Relaxed structures from a DFT study of these cases:
- bis(ethylbenzene)molybdenum adsorbed on a full inhibitor layer of butylphosphonic acid (bound by BuPO3H2 + OH* → PC4H10O3* + H2O; 5.4 per nm²) on amorphous Al2O3 with 7.2 OH per nm²
- the reaction [C4H10O3P]* + Mo(PhEt)2 → [C4H10O3P]Mo(PhEt)* + PhEt (Mo(PhEt)2 = bis(ethylbenzene)molybdenum) at a full inhibitor layer of butylphosphonic acid (bound by BuPO3H2 + OH* → PC4H10O3* + H2O; 5.4 per nm²) on amorphous Al2O3 with 7.2 OH per nm²
- the reaction O-H* + Mo(PhEt)2 → O-Mo(PhEt)(PhEt·H)* (Mo(PhEt)2 = bis(ethylbenzene)molybdenum) at a full inhibitor layer of butylphosphonic acid (bound by BuPO3H2 + OH* → PC4H10O3* + H2O; 5.4 per nm²) on amorphous Al2O3 with 7.2 OH per nm²
- bis(ethylbenzene)molybdenum adsorbed on a full inhibitor layer of butylphosphonic acid (bound by BuPO3H2 + OH* → PC4H10O3* + H2O; 5.4 per nm²), less one molecule per cell, on amorphous Al2O3 with 7.2 OH per nm²
- the reaction [C4H10O3P]* + Mo(PhEt)2 → [C4H10O3P]Mo(PhEt)* + PhEt (Mo(PhEt)2 = bis(ethylbenzene)molybdenum) at a full inhibitor layer of butylphosphonic acid (bound by BuPO3H2 + OH* → PC4H10O3* + H2O; 5.4 per nm²), less one molecule per cell, on amorphous Al2O3 with 7.2 OH per nm²
- the reaction O-H* + Mo(PhEt)2 → O-Mo(PhEt)(PhEt·H)* (Mo(PhEt)2 = bis(ethylbenzene)molybdenum) at a full inhibitor layer of butylphosphonic acid (bound by BuPO3H2 + OH* → PC4H10O3* + H2O; 5.4 per nm²), less one molecule per cell, on amorphous Al2O3 with 7.2 OH per nm²

They can include metastable forms and reference structures, such as a clean host or a free molecule. Learned potentials proposed many of the starting structures, and made any amorphous part.

A slab (Al36C20H59O71P5), relaxed in r2SCAN+rVV10 with the first 52 atoms held:
191
Lattice="10.3634 0 0 -0.0736 10.699 0 0 0 32.5" pbc="T T F"
H 0.559 4.656 6
H 9.607 0.713 6.199
H 5.632 10.403 6.731
O 0.467 5.129 6.829
O 9.748 10.666 6.761
H 9.216 6.821 7.071
O 5.081 10.394 7.52
H 5.85 3.325 7.611
H 1.074 0.032 7.696
O 8.667 6.339 7.703
O 9.895 2.857 7.856
O 7.309 9.059 7.923
O 7.394 1.112 8.008
O 5.21 2.731 8.013
O 2.407 3.369 8.13
Al 9.449 4.684 8.081
Al 1.776 5.05 8.104
O 2.843 6.349 8.106
Al 8.641 10.293 8.097
O 1.708 0.529 8.281
Al 1.059 2.227 8.485
Al 5.694 1.061 8.626
O 7.882 4.029 8.639
O 9.609 8.793 8.656
Al 8.473 2.212 8.85
Al 5.698 9.097 8.78
Al 8.071 7.672 8.858
O 3.776 9.044 9.201
Al 3.864 3.176 9.336
O 0.419 4.942 9.326
O 9.387 0.712 9.424
Al 3.141 7.388 9.432
O 4.031 1.361 9.509
O 6.329 7.542 9.528
Al 2.936 10.63 9.5
O 5.972 10.427 9.972
Al 6.879 4.149 10.114
O 0.801 2.328 10.245
O 5.134 4.168 10.174
Al 10.305 8.272 10.16
O 1.593 7.613 10.329
O 9.011 7.104 10.36
O 7.605 2.534 10.503
O 2.728 4.054 10.619
Al 0.226 0.58 10.739
O 4.096 6.629 10.674
Al 0.954 4.024 10.781
O 1.936 10.629 10.955
O 7.274 5.504 11.122
Al 5.875 6.843 11.183
O 9.971 9.604 11.252
Al 4.009 4.947 11.604
Al 8.895 5.956 11.71
Al 5.815 10.239 11.701
O 10.011 4.492 11.881
Al 8.189 1.925 12.066
Al 1.989 7.245 12.09
O 6.218 8.502 12.172
O 9.86 1.389 12.284
O 4.364 0.203 12.393
O 7.127 0.542 12.545
O 2.425 5.569 12.542
O 4.589 3.443 12.617
O 5.25 5.901 12.641
O 0.268 7.401 12.647
Al 2.494 10.366 12.654
Al 10.061 9.112 12.908
O 2.748 8.557 13.046
Al 4.068 1.852 13.182
O 7.749 3.241 13.22
O 2.374 1.477 13.34
O 0.849 10.263 13.432
O 8.631 5.878 13.486
Al 6.045 3.558 13.708
Al 9.529 4.286 13.655
Al 6.972 8.522 13.81
O 8.7 8.585 13.846
Al 0.618 1.298 13.878
Al 6.783 0.752 14.307
O 5.49 1.92 14.303
Al 2.198 5.228 14.285
Al 5.032 6.129 14.351
Al 9.844 6.913 14.4
O 10.068 2.806 14.523
O 0.476 5.346 14.51
O 3.345 6.571 14.688
O 6.151 9.837 14.705
O 6.258 7.294 14.83
O 2.983 3.832 15.013
O 5.785 4.701 14.983
Al 2.638 8.209 14.967
O 0.864 8.072 15.082
O 8.163 0.97 15.253
O 3.428 9.861 15.301
O 0.815 0.617 15.626
H 2.874 10.617 15.611
H 6.7 6.976 15.694
Al 8.869 2.42 15.83
H 0.511 8.255 15.964
O 9.196 7.082 16.063
Al 5.066 9.842 16.1
O 7.771 3.677 16.339
H 8.686 10.386 16.304
O 3.064 1.716 16.42
P 3.263 3.206 16.432
H 4.575 1.199 16.847
Al 6.059 4.658 16.828
O 4.687 3.446 16.942
O 2.857 7.832 16.855
P 0.146 0.58 16.98
O 5.352 0.595 16.993
H 8.395 4.187 16.984
O 4.639 6.009 17.002
O 7.123 6.183 16.968
O 9.359 10.121 16.986
O 5.238 8.468 17.142
H 2.102 5.122 17.234
O 9.829 1.931 17.252
H 1.091 3.692 17.268
P 8.626 6.398 17.309
C 2.092 4.059 17.502
P 4.184 7.372 17.482
O 9.303 5.115 17.709
H 6.257 1.219 17.774
H 2.12 0.719 18.253
H 1.35 9.795 18.291
C 1.185 0.164 18.363
O 6.979 1.706 18.42
H 8.116 8.441 18.428
O 6.428 4.23 18.632
C 8.767 7.59 18.644
H 9.793 7.971 18.588
C 2.382 3.92 18.99
H 3.361 4.374 19.199
H 2.436 2.856 19.266
P 6.534 2.877 19.303
C 4.06 7.315 19.267
H 4.396 2.868 19.483
H 1.204 5.63 19.537
H 3.153 6.75 19.51
H 4.91 6.703 19.588
H 3.252 9.291 19.555
C 0.464 0.499 19.674
H 0.231 1.569 19.684
H 0.365 4.12 19.692
H 4.989 9.2 19.733
H 9.789 10.679 19.707
C 1.335 4.593 19.871
O 5.142 2.505 19.985
C 8.508 7.027 20.037
C 4.057 8.674 19.964
H 7.454 6.743 20.138
H 8.62 3.321 20.242
H 9.089 6.107 20.171
C 7.688 2.928 20.663
C 1.275 0.146 20.911
H 2.247 0.655 20.87
H 9.919 8.365 20.938
H 1.422 9.772 20.909
H 7.879 1.89 20.953
H 8.264 8.931 21.012
C 8.888 8.035 21.118
C 1.71 4.552 21.345
H 2.67 5.049 21.521
C 3.897 8.555 21.478
H 7.07 4.789 21.57
H 1.809 3.522 21.7
H 2.962 8.027 21.706
H 5.162 6.81 21.817
C 7.225 3.747 21.866
H 6.003 8.357 21.911
H 3.794 9.559 21.9
H 0.962 5.047 21.967
C 5.067 7.847 22.149
C 0.543 0.516 22.193
H 0.332 1.588 22.226
H 6.255 3.37 22.204
H 9.876 10.69 22.257
C 8.775 7.48 22.528
H 9.169 4.127 22.706
H 9.423 6.609 22.657
H 7.754 7.162 22.743
C 8.219 3.678 23.02
H 1.125 0.261 23.08
H 8.439 2.627 23.237
H 4.96 7.83 23.235
H 9.058 8.22 23.28
H 7.495 5.418 24.095
C 7.702 4.362 24.277
H 6.772 3.898 24.615
H 8.424 4.301 25.093

A slab (Al36C20H59O71P5), relaxed in r2SCAN+rVV10 with the first 52 atoms held:
191
Lattice="10.3634 0 0 -0.0736 10.699 0 0 0 32.5" pbc="T T F"
H 0.559 4.656 6
H 9.607 0.713 6.199
H 5.632 10.403 6.731
O 0.467 5.129 6.829
O 9.748 10.666 6.761
H 9.216 6.821 7.071
O 5.081 10.394 7.52
H 5.85 3.325 7.611
H 1.074 0.032 7.696
O 8.667 6.339 7.703
O 9.895 2.857 7.856
O 7.309 9.059 7.923
O 7.394 1.112 8.008
O 5.21 2.731 8.013
O 2.407 3.369 8.13
Al 9.449 4.684 8.081
Al 1.776 5.05 8.104
O 2.843 6.349 8.106
Al 8.641 10.293 8.097
O 1.708 0.529 8.281
Al 1.059 2.227 8.485
Al 5.694 1.061 8.626
O 7.882 4.029 8.639
O 9.609 8.793 8.656
Al 8.473 2.212 8.85
Al 5.698 9.097 8.78
Al 8.071 7.672 8.858
O 3.776 9.044 9.201
Al 3.864 3.176 9.336
O 0.419 4.942 9.326
O 9.387 0.712 9.424
Al 3.141 7.388 9.432
O 4.031 1.361 9.509
O 6.329 7.542 9.528
Al 2.936 10.63 9.5
O 5.972 10.427 9.972
Al 6.879 4.149 10.114
O 0.801 2.328 10.245
O 5.134 4.168 10.174
Al 10.305 8.272 10.16
O 1.593 7.613 10.329
O 9.011 7.104 10.36
O 7.605 2.534 10.503
O 2.728 4.054 10.619
Al 0.226 0.58 10.739
O 4.096 6.629 10.674
Al 0.954 4.024 10.781
O 1.936 10.629 10.955
O 7.274 5.504 11.122
Al 5.875 6.843 11.183
O 9.971 9.604 11.252
Al 4.009 4.947 11.604
Al 8.894 5.955 11.709
Al 5.815 10.24 11.702
O 10.012 4.493 11.882
Al 8.188 1.925 12.067
Al 1.991 7.247 12.09
O 6.221 8.503 12.172
O 9.859 1.389 12.286
O 4.364 0.203 12.395
O 7.126 0.542 12.546
O 2.429 5.572 12.544
O 4.588 3.445 12.617
O 5.252 5.901 12.639
O 0.272 7.403 12.65
Al 2.495 10.367 12.654
Al 10.063 9.112 12.908
O 2.751 8.557 13.049
Al 4.067 1.854 13.183
O 7.748 3.242 13.222
O 2.373 1.478 13.341
O 0.851 10.262 13.432
O 8.633 5.879 13.485
Al 6.043 3.559 13.709
Al 9.533 4.289 13.653
Al 6.975 8.522 13.81
O 8.704 8.582 13.85
Al 0.616 1.298 13.878
Al 6.782 0.752 14.308
O 5.489 1.921 14.303
Al 2.2 5.229 14.287
Al 5.034 6.13 14.347
Al 9.844 6.916 14.402
O 10.068 2.809 14.522
O 0.478 5.349 14.511
O 3.35 6.571 14.694
O 6.153 9.836 14.706
O 6.259 7.294 14.83
O 2.981 3.831 15.013
O 5.783 4.704 14.984
Al 2.64 8.21 14.967
O 0.867 8.072 15.087
O 8.163 0.972 15.252
O 3.432 9.861 15.306
O 0.805 0.619 15.624
H 2.882 10.622 15.61
H 6.701 6.972 15.692
Al 8.869 2.424 15.827
H 0.518 8.249 15.972
O 9.199 7.078 16.068
Al 5.069 9.838 16.101
O 7.767 3.674 16.347
H 8.678 10.389 16.307
O 3.063 1.712 16.413
P 3.264 3.201 16.429
H 4.581 1.2 16.842
Al 6.054 4.657 16.831
O 4.688 3.44 16.937
O 2.858 7.832 16.86
P 0.138 0.582 16.979
O 5.357 0.596 16.99
H 8.39 4.181 16.993
O 4.636 6.005 17.023
O 7.123 6.177 16.966
O 9.351 10.123 16.99
O 5.242 8.465 17.142
H 2.102 5.114 17.232
O 9.822 1.933 17.253
H 1.095 3.682 17.285
P 8.624 6.396 17.312
C 2.098 4.053 17.506
P 4.184 7.373 17.489
O 9.301 5.116 17.721
H 6.243 1.218 17.778
H 2.122 0.709 18.238
H 1.333 9.794 18.293
C 1.182 0.165 18.358
O 6.962 1.699 18.436
H 8.09 8.435 18.426
O 6.422 4.227 18.636
C 8.75 7.592 18.647
H 9.772 7.985 18.597
C 2.406 3.927 18.992
H 3.389 4.382 19.182
H 2.461 2.865 19.277
P 6.544 2.881 19.315
C 4.059 7.335 19.275
H 1.234 5.642 19.532
H 3.153 6.773 19.524
H 3.251 9.315 19.525
H 4.41 2.883 19.561
H 4.91 6.73 19.606
H 9.863 0.02 19.713
C 0.474 0.52 19.672
H 0.264 1.594 19.679
H 0.401 4.135 19.728
H 4.986 9.226 19.724
C 1.374 4.612 19.88
O 5.171 2.527 20.044
C 8.488 7.024 20.037
C 4.051 8.704 19.952
H 7.439 6.713 20.124
H 8.645 3.37 20.188
H 9.088 6.118 20.177
C 7.743 2.937 20.635
H 2.273 0.634 20.845
C 1.289 0.152 20.902
H 7.979 1.899 20.891
H 1.407 9.774 20.903
H 9.85 8.396 20.961
H 8.18 8.916 21.017
C 8.827 8.036 21.125
C 1.776 4.595 21.348
H 2.738 5.096 21.498
C 3.873 8.608 21.465
H 7.092 4.75 21.617
H 1.882 3.571 21.718
H 2.942 8.073 21.69
C 7.308 3.708 21.879
H 5.151 6.883 21.861
H 5.976 8.441 21.932
H 3.753 9.618 21.869
H 1.039 5.102 21.975
C 0.587 0.552 22.191
H 0.41 1.63 22.22
C 5.041 7.927 22.166
H 9.978 0.057 22.274
H 6.376 3.281 22.259
C 8.71 7.467 22.531
H 9.273 4.172 22.62
H 9.398 6.629 22.668
H 7.701 7.097 22.72
C 8.37 3.659 22.972
H 1.174 0.284 23.071
H 8.661 2.616 23.137
H 4.916 7.939 23.25
H 8.939 8.214 23.293
H 7.573 5.3 24.15
C 7.895 4.266 24.284
H 7.046 3.705 24.682
H 8.684 4.258 25.038

A slab (Al36C28H69MoO71P5), relaxed in r2SCAN+rVV10 with the first 52 atoms held:
210
Lattice="10.3634 0 0 -0.0736 10.699 0 0 0 37.5" pbc="T T F"
H 0.559 4.656 6
H 9.607 0.713 6.199
H 5.632 10.403 6.731
O 0.467 5.129 6.829
O 9.748 10.666 6.761
H 9.216 6.821 7.071
O 5.081 10.394 7.52
H 5.85 3.325 7.611
H 1.074 0.032 7.696
O 8.667 6.339 7.703
O 9.895 2.857 7.856
O 7.309 9.059 7.923
O 7.394 1.112 8.008
O 5.21 2.731 8.013
O 2.407 3.369 8.13
Al 9.449 4.684 8.081
Al 1.776 5.05 8.104
O 2.843 6.349 8.106
Al 8.641 10.293 8.097
O 1.708 0.529 8.281
Al 1.059 2.227 8.485
Al 5.694 1.061 8.626
O 7.882 4.029 8.639
O 9.609 8.793 8.656
Al 8.473 2.212 8.85
Al 5.698 9.097 8.78
Al 8.071 7.672 8.858
O 3.776 9.044 9.201
Al 3.864 3.176 9.336
O 0.419 4.942 9.326
O 9.387 0.712 9.424
Al 3.141 7.388 9.432
O 4.031 1.361 9.509
O 6.329 7.542 9.528
Al 2.936 10.63 9.5
O 5.972 10.427 9.972
Al 6.879 4.149 10.114
O 0.801 2.328 10.245
O 5.134 4.168 10.174
Al 10.305 8.272 10.16
O 1.593 7.613 10.329
O 9.011 7.104 10.36
O 7.605 2.534 10.503
O 2.728 4.054 10.619
Al 0.226 0.58 10.739
O 4.096 6.629 10.674
Al 0.954 4.024 10.782
O 1.936 10.629 10.955
O 7.274 5.504 11.122
Al 5.875 6.843 11.183
O 9.971 9.604 11.252
Al 4.009 4.947 11.604
Al 8.896 5.958 11.714
Al 5.821 10.237 11.699
O 10.007 4.489 11.883
Al 8.201 1.919 12.056
Al 1.986 7.241 12.086
O 6.223 8.505 12.173
O 9.87 1.389 12.286
O 4.369 0.196 12.39
O 7.142 0.534 12.542
O 2.403 5.558 12.524
O 4.591 3.436 12.605
O 5.24 5.905 12.65
O 0.265 7.398 12.645
Al 2.494 10.363 12.65
Al 10.064 9.109 12.909
O 2.745 8.557 13.035
Al 4.075 1.845 13.172
O 7.766 3.233 13.21
O 2.382 1.471 13.341
O 0.85 10.262 13.438
O 8.626 5.88 13.489
Al 6.058 3.552 13.674
Al 9.518 4.279 13.656
Al 6.974 8.523 13.811
O 8.703 8.584 13.85
Al 0.626 1.297 13.883
Al 6.802 0.759 14.3
O 5.502 1.916 14.285
Al 2.179 5.225 14.267
Al 5.031 6.116 14.38
Al 9.839 6.915 14.407
O 10.074 2.801 14.53
O 0.462 5.344 14.514
O 3.326 6.561 14.65
O 6.17 9.848 14.723
O 6.246 7.311 14.834
O 5.854 4.694 14.944
O 2.959 3.828 14.999
Al 2.642 8.195 14.95
O 0.872 8.075 15.075
O 8.158 0.985 15.279
O 3.447 9.842 15.294
O 0.837 0.629 15.64
H 2.873 10.589 15.584
H 6.704 6.978 15.69
Al 8.897 2.418 15.857
H 0.521 8.243 15.962
O 9.228 7.115 16.087
Al 5.077 9.812 16.102
H 8.69 10.39 16.306
O 3.122 1.701 16.376
P 3.303 3.207 16.4
O 7.828 3.692 16.376
H 4.363 1.188 16.781
O 4.734 3.442 16.846
Al 6.105 4.65 16.787
O 4.688 6.026 16.82
O 2.886 7.813 16.836
O 7.148 6.19 16.929
P 0.162 0.558 16.993
O 5.22 0.602 16.991
H 8.451 4.224 17.007
O 9.372 10.105 16.971
O 5.249 8.479 17.188
O 9.841 1.906 17.285
P 8.63 6.443 17.327
H 1.16 3.623 17.363
H 2.161 5.061 17.351
P 4.217 7.333 17.438
H 5.888 1.108 17.639
C 2.173 3.984 17.556
O 9.316 5.173 17.759
H 2.166 0.591 18.252
H 1.305 9.712 18.267
C 1.201 0.091 18.361
H 7.904 8.41 18.44
O 6.761 1.744 18.508
O 6.347 4.294 18.602
H 9.622 8.143 18.646
C 8.649 7.641 18.665
C 2.581 3.743 19.005
H 3.598 4.133 19.141
H 2.624 2.661 19.206
C 4.117 7.065 19.193
P 6.709 3.003 19.313
H 3.374 6.273 19.323
H 5.082 6.623 19.463
H 2.932 8.805 19.619
H 9.833 0.132 19.673
C 0.524 0.433 19.698
H 0.529 1.522 19.82
H 1.519 5.456 19.754
H 8.907 2.481 19.928
H 0.653 3.96 19.934
H 8.607 4.204 19.95
C 1.652 4.399 20.018
H 7.507 6.401 20.029
C 8.412 7.022 20.04
C 3.763 8.259 20.073
H 4.609 8.955 20.115
H 4.692 2.787 20.214
C 8.203 3.242 20.273
H 9.243 6.345 20.265
O 5.607 2.834 20.523
H 1.074 9.387 20.774
H 2.274 0.026 20.882
C 1.132 10.476 20.89
H 7.389 8.666 20.977
H 9.131 8.784 21.033
C 8.3 8.077 21.135
C 2.203 4.261 21.428
H 2.518 7.126 21.404
H 3.224 4.65 21.493
C 3.372 7.81 21.481
H 2.245 3.21 21.726
H 4.885 6.253 21.728
C 8.084 3.174 21.797
H 10.207 3.113 22.049
H 4.155 10.472 22.047
H 9.528 4.723 22.11
H 3.022 8.672 22.055
H 9.879 0.002 22.24
C 0.594 0.183 22.223
H 8.047 2.087 22.195
H 7.261 3.817 22.211
H 1.602 4.79 22.169
C 4.506 7.141 22.243
H 0.753 1.246 22.419
C 9.37 3.693 22.446
H 5.341 7.833 22.373
Mo 6.155 1.983 22.542
C 8.315 7.478 22.534
H 7.531 6.723 22.652
H 9.273 6.992 22.738
C 4.739 0.328 22.825
H 6.431 9.752 22.816
H 3.19 1.846 23.008
H 0.972 10.33 23.05
H 4.183 6.826 23.235
H 8.162 8.237 23.304
C 5.953 10.612 23.269
C 4.157 1.51 23.364
C 9.352 3.622 23.962
H 3.534 3.943 24.056
C 6.721 0.674 24.249
H 5.839 4.968 24.242
C 4.882 2.322 24.29
H 9.203 2.595 24.3
H 10.291 3.988 24.382
H 8.536 4.221 24.371
H 7.722 0.383 24.545
C 6.158 1.874 24.752
C 4.259 3.596 24.801
C 5.234 4.724 25.119
H 6.73 2.479 25.444
H 4.698 5.624 25.426
H 3.679 3.362 25.704
H 5.912 4.458 25.931
